Relaxed structures from a DFT study of ZnEt2 adsorbed on bare amorphous InGaZnO4

They can include metastable forms and reference structures, such as a clean host or a free molecule. Learned potentials proposed many of the starting structures, and made any amorphous part.

A slab (C4Ga12H16In12O51Zn13), relaxed in r2SCAN+rVV10 with the first 49 atoms held:
108
Lattice="10.829 0 0 0.3179 10.7511 0 0 0 35" pbc="T T F"
H 6.159 1.301 5.038
H 9.985 6.903 5
O 6.706 1.677 5.732
H 1.831 8.44 5.737
O 10.09 6.826 5.95
O 8.868 9.608 6.05
H 6.772 5.285 6.134
O 2.513 8.651 6.381
H 3.297 10.146 6.561
Zn 3.717 7.121 6.902
Zn 6.086 3.032 7.03
O 6.423 4.947 6.963
O 2.601 5.678 7.016
In 7.698 0.346 7.124
Zn 0.766 6.134 7.088
Ga 9.493 8.29 7.071
O 3.888 10.652 7.162
O 5.386 7.717 7.442
O 4.489 2.702 8.114
O 0.259 7.92 8.051
O 1.716 3.176 8.243
Zn 1.709 9.127 8.236
Ga 4.83 9.322 8.173
O 7.258 2.042 8.269
In 2.622 1.39 8.402
H 9.552 5.044 8.396
O 10.501 5.272 8.447
O 6.345 10.305 8.376
O 8.415 7.617 8.45
In 3.377 4.463 8.578
In 6.727 6.307 8.645
O 9.246 10.389 8.787
O 0.994 0.127 8.881
O 3.435 8.629 9.243
In 5.629 1.426 9.6
O 8.09 4.944 9.619
O 4.987 5.459 9.582
Ga 10.218 0.599 9.681
O 9.913 2.411 9.734
Zn 8.079 2.971 9.749
In 10.23 7.105 9.838
In 7.68 9.351 9.783
In 0.573 3.853 9.89
O 3.678 0.929 10.12
O 2.184 5.177 10.183
Zn 4.381 7.154 10.381
O 6.287 7.765 10.385
O 6.467 2.804 10.964
Zn 2.419 8.977 10.968
O 6.561 0.07 10.996
O 0.603 8.431 10.977
O 10.43 5.525 11.191
O 8.825 8.299 11.197
Zn 5.678 4.547 11.287
O 1.504 2.462 11.447
Ga 8.701 4.979 11.422
O 9.986 0.299 11.519
Ga 2.945 1.27 11.805
O 3.238 7.313 11.919
O 7.144 5.631 12.149
Ga 7.122 7.471 12.084
Ga 10.212 9.276 12.089
In 2.371 5.389 12.229
O 9.036 3.42 12.334
O 2.891 10.258 12.294
O 4.256 4.556 12.608
In 6.48 1.219 12.653
In 10.65 1.997 12.664
O 4.397 1.675 12.889
O 5.798 8.357 13.22
Zn 3.903 8.501 13.343
O 8.332 7.744 13.545
O 1.233 4.74 13.842
O 6.564 2.918 13.949
Ga 4.717 3.273 13.854
O 10.698 9.588 13.854
Zn 1.897 10.402 14.009
O 1.38 1.493 14.053
Ga 8.309 3.404 14.072
O 7.613 10.648 14.123
O 9.399 1.954 14.409
Ga 7.084 8.937 14.387
O 2.548 8.732 14.677
Zn 0.834 8.077 14.786
Zn 9.106 0.131 14.924
O 8.867 4.985 14.895
Ga 8.673 6.862 15.111
In 1.973 3.084 15.229
Ga 10.774 5.051 15.196
O 3.925 3.317 15.444
H 5.221 10.737 15.431
O 10.496 6.867 15.529
O 7.624 8.125 15.997
H 5.017 9.17 16.264
O 0.517 3.857 16.383
H 10.922 10.098 16.435
C 5.075 10.256 16.407
H 4.078 10.562 16.746
Zn 7.929 9.994 16.864
C 9.993 10.425 16.93
H 10.192 1.798 17.044
C 6.173 10.654 17.401
H 5.886 0.99 17.502
H 9.855 9.576 17.631
C 9.929 0.972 17.709
H 9.04 1.283 18.262
H 10.738 0.853 18.434
H 5.939 10.251 18.391

A slab (C4Ga12H16In12O51Zn13), relaxed in r2SCAN+rVV10 with the first 49 atoms held:
108
Lattice="10.829 0 0 0.3179 10.7511 0 0 0 35" pbc="T T F"
H 6.159 1.301 5.038
H 9.985 6.903 5
O 6.706 1.677 5.732
H 1.831 8.44 5.737
O 10.09 6.826 5.95
O 8.868 9.608 6.05
H 6.772 5.285 6.134
O 2.513 8.651 6.381
H 3.297 10.146 6.561
Zn 3.717 7.121 6.902
Zn 6.086 3.032 7.03
O 6.423 4.947 6.963
O 2.601 5.678 7.016
In 7.698 0.346 7.124
Zn 0.766 6.134 7.088
Ga 9.493 8.29 7.071
O 3.888 10.652 7.162
O 5.386 7.717 7.442
O 4.489 2.702 8.114
O 0.259 7.92 8.051
O 1.716 3.176 8.243
Zn 1.709 9.127 8.236
Ga 4.83 9.322 8.173
O 7.258 2.042 8.269
In 2.622 1.39 8.402
H 9.552 5.044 8.396
O 10.501 5.272 8.447
O 6.345 10.305 8.376
O 8.415 7.617 8.45
In 3.377 4.463 8.578
In 6.727 6.307 8.645
O 9.246 10.389 8.787
O 0.994 0.127 8.881
O 3.435 8.629 9.243
In 5.629 1.426 9.6
O 8.09 4.944 9.619
O 4.987 5.459 9.582
Ga 10.218 0.599 9.681
O 9.913 2.411 9.734
Zn 8.079 2.971 9.749
In 10.23 7.105 9.838
In 7.68 9.351 9.783
In 0.573 3.853 9.89
O 3.678 0.929 10.12
O 2.184 5.177 10.183
Zn 4.381 7.154 10.381
O 6.287 7.765 10.385
O 6.467 2.804 10.964
Zn 2.419 8.977 10.968
O 6.565 0.067 11.007
O 0.617 8.392 11.009
O 10.428 5.513 11.195
O 8.838 8.284 11.164
Zn 5.703 4.558 11.29
O 1.499 2.461 11.382
Ga 8.691 4.992 11.432
O 9.979 0.264 11.522
Ga 2.922 1.268 11.802
O 3.253 7.327 11.925
Ga 7.129 7.528 12.116
Ga 10.207 9.226 12.095
In 2.397 5.414 12.214
O 7.151 5.678 12.161
O 8.992 3.396 12.307
O 2.892 10.252 12.288
In 10.632 2.024 12.567
O 4.269 4.569 12.604
In 6.414 1.186 12.671
O 4.356 1.686 12.904
O 5.808 8.412 13.241
Zn 3.913 8.51 13.353
O 8.388 7.883 13.537
O 1.282 4.748 13.834
O 1.392 1.51 13.916
O 6.533 2.905 13.926
Ga 4.699 3.29 13.857
O 10.711 9.586 13.867
Zn 1.884 10.409 13.995
Ga 8.264 3.399 14.07
O 7.518 10.66 14.225
O 9.405 1.951 14.363
Ga 7.054 8.917 14.52
Zn 9.078 0.089 14.605
O 8.899 5.039 14.657
O 2.55 8.756 14.688
Zn 0.858 8.085 14.886
Ga 10.746 5.066 15.064
Ga 8.631 6.863 15.075
In 1.952 3.048 15.157
O 3.881 3.344 15.441
O 10.485 6.847 15.511
O 7.436 7.883 15.977
H 0.546 0.322 16.111
O 0.317 3.703 16.192
H 6.642 1.416 16.399
H 7.488 3.834 16.367
H 9.296 9.843 16.395
Zn 9.688 2.249 16.597
C 10.653 0.522 16.923
C 7.918 3.074 17.031
H 10.639 9.087 17.227
C 10.089 10.036 17.153
C 6.857 1.999 17.298
H 5.905 2.435 17.624
H 0.453 0.646 17.811
H 8.129 3.641 17.948
H 7.181 1.296 18.07
H 9.503 10.137 18.068

A slab (C4Ga12H16In12O51Zn13), relaxed in r2SCAN+rVV10 with the first 49 atoms held:
108
Lattice="10.829 0 0 0.3179 10.7511 0 0 0 35" pbc="T T F"
H 6.159 1.301 5.038
H 9.985 6.903 5
O 6.706 1.677 5.732
H 1.831 8.44 5.737
O 10.09 6.826 5.95
O 8.868 9.608 6.05
H 6.772 5.285 6.134
O 2.513 8.651 6.381
H 3.297 10.146 6.561
Zn 3.717 7.121 6.902
Zn 6.086 3.032 7.03
O 6.423 4.947 6.963
O 2.601 5.678 7.016
In 7.698 0.346 7.124
Zn 0.766 6.134 7.088
Ga 9.493 8.29 7.071
O 3.888 10.652 7.162
O 5.386 7.717 7.442
O 4.489 2.702 8.114
O 0.259 7.92 8.051
O 1.716 3.176 8.243
Zn 1.709 9.127 8.236
Ga 4.83 9.322 8.173
O 7.258 2.042 8.269
In 2.622 1.39 8.402
H 9.552 5.044 8.396
O 10.501 5.272 8.447
O 6.345 10.305 8.376
O 8.415 7.617 8.45
In 3.377 4.463 8.578
In 6.727 6.307 8.645
O 9.246 10.389 8.787
O 0.994 0.127 8.881
O 3.435 8.629 9.243
In 5.629 1.426 9.6
O 8.09 4.944 9.619
O 4.987 5.459 9.582
Ga 10.218 0.599 9.681
O 9.913 2.411 9.734
Zn 8.079 2.971 9.749
In 10.23 7.105 9.838
In 7.68 9.351 9.783
In 0.573 3.853 9.89
O 3.678 0.929 10.12
O 2.184 5.177 10.183
Zn 4.381 7.154 10.381
O 6.287 7.765 10.385
O 6.467 2.804 10.964
Zn 2.419 8.977 10.968
O 6.544 0.064 11.002
O 0.604 8.432 10.952
O 10.438 5.52 11.201
O 8.827 8.283 11.177
Zn 5.702 4.554 11.273
Ga 8.701 4.996 11.411
O 9.947 0.286 11.514
O 1.474 2.463 11.477
Ga 2.918 1.267 11.784
O 3.254 7.335 11.927
Ga 7.131 7.515 12.122
Ga 10.202 9.245 12.087
In 2.382 5.432 12.21
O 7.16 5.652 12.167
O 9.02 3.397 12.297
O 2.86 10.273 12.282
O 4.254 4.578 12.575
In 6.415 1.141 12.698
In 10.593 1.954 12.665
O 4.342 1.68 12.908
O 5.828 8.441 13.237
Zn 3.93 8.476 13.395
O 8.382 7.804 13.549
Ga 4.691 3.3 13.818
O 1.265 4.753 13.831
O 10.728 9.576 13.807
O 6.511 2.91 13.912
Ga 8.221 3.451 13.981
Zn 1.843 10.359 13.971
O 1.261 1.456 14.089
O 7.623 10.666 14.197
O 9.349 2.067 14.524
Ga 7.114 8.943 14.5
O 2.545 8.713 14.682
O 8.852 4.983 14.821
Zn 0.785 8.137 14.863
Zn 9.07 0.089 15.079
In 1.975 3.061 15.11
Ga 10.747 5.097 15.056
Ga 8.598 6.85 15.125
O 3.888 3.397 15.412
O 10.459 6.847 15.525
O 7.408 7.906 15.982
O 0.361 3.737 16.205
Zn 9.61 2.651 16.503
H 0.323 9.706 16.533
H 6.393 2.597 16.583
C 10.331 10.407 16.779
H 7.002 0.987 16.919
H 10.572 0.541 17.133
C 6.871 1.984 17.349
H 8.995 8.917 17.635
C 8.191 2.59 17.83
C 9.517 9.826 17.936
H 6.156 1.887 18.172
H 8.036 3.616 18.176
H 8.751 10.527 18.269
H 8.585 2.038 18.688
H 10.146 9.593 18.8

A slab (C4Ga12H16In12O51Zn13), relaxed in r2SCAN+rVV10 with the first 49 atoms held:
108
Lattice="10.829 0 0 0.3179 10.7511 0 0 0 35" pbc="T T F"
H 6.159 1.301 5.038
H 9.985 6.903 5
O 6.706 1.677 5.732
H 1.831 8.44 5.737
O 10.09 6.826 5.95
O 8.868 9.608 6.05
H 6.772 5.285 6.134
O 2.513 8.651 6.381
H 3.297 10.146 6.561
Zn 3.717 7.121 6.902
Zn 6.086 3.032 7.03
O 6.423 4.947 6.963
O 2.601 5.678 7.016
In 7.698 0.346 7.124
Zn 0.766 6.134 7.088
Ga 9.493 8.29 7.071
O 3.888 10.652 7.162
O 5.386 7.717 7.442
O 4.489 2.702 8.114
O 0.259 7.92 8.051
O 1.716 3.176 8.243
Zn 1.709 9.127 8.236
Ga 4.83 9.322 8.173
O 7.258 2.042 8.269
In 2.622 1.39 8.402
H 9.552 5.044 8.396
O 10.501 5.272 8.447
O 6.345 10.305 8.376
O 8.415 7.617 8.45
In 3.377 4.463 8.578
In 6.727 6.307 8.645
O 9.246 10.389 8.787
O 0.994 0.127 8.881
O 3.435 8.629 9.243
In 5.629 1.426 9.6
O 8.09 4.944 9.619
O 4.987 5.459 9.582
Ga 10.218 0.599 9.681
O 9.913 2.411 9.734
Zn 8.079 2.971 9.749
In 10.23 7.105 9.838
In 7.68 9.351 9.783
In 0.573 3.853 9.89
O 3.678 0.929 10.12
O 2.184 5.177 10.183
Zn 4.381 7.154 10.381
O 6.287 7.765 10.385
O 6.467 2.804 10.964
Zn 2.419 8.977 10.968
O 6.574 0.079 11.009
O 0.613 8.393 10.976
O 10.418 5.497 11.179
O 8.818 8.275 11.19
Zn 5.666 4.545 11.306
Ga 8.682 4.988 11.426
O 9.97 0.269 11.526
O 1.48 2.53 11.461
Ga 2.881 1.28 11.788
O 3.284 7.375 11.907
Ga 7.116 7.495 12.127
Ga 10.208 9.217 12.065
In 2.365 5.503 12.197
O 7.131 5.641 12.16
O 2.787 10.3 12.245
O 9.003 3.414 12.346
In 10.612 2.006 12.628
O 4.21 4.57 12.614
In 6.383 1.184 12.685
O 4.324 1.655 12.903
O 5.8 8.393 13.239
Zn 3.92 8.435 13.43
O 8.341 7.758 13.584
Ga 4.573 3.251 13.842
O 10.65 9.494 13.845
O 1.235 5.817 13.87
Zn 1.769 10.318 13.929
O 1.286 1.437 13.983
O 6.464 2.918 13.974
Ga 8.234 3.386 14.07
O 7.484 10.62 14.213
Zn 9.051 0.07 14.45
O 9.344 1.933 14.429
Ga 7.048 8.865 14.529
Zn 0.948 7.736 14.65
O 2.519 8.742 14.654
O 8.929 4.92 14.874
Ga 10.808 5.147 15.117
Ga 8.629 6.838 15.186
O 3.555 3.319 15.318
H 4.597 6.738 15.365
O 10.411 6.885 15.694
In 1.862 2.191 15.833
Zn 2.778 5.089 15.825
O 7.402 7.891 16.026
O 1.055 4.117 16.107
C 4.067 6.467 16.291
H 0.383 10.232 16.264
H 3.605 7.385 16.655
H 5.532 4.978 16.938
C 0.146 0.038 17.205
H 10.166 0.772 17.234
C 1.522 0.688 17.35
C 5.074 5.903 17.299
H 2.633 10.694 17.275
H 5.879 6.62 17.485
H 11.108 10.063 18.002
H 1.622 1.181 18.318
H 4.598 5.668 18.254
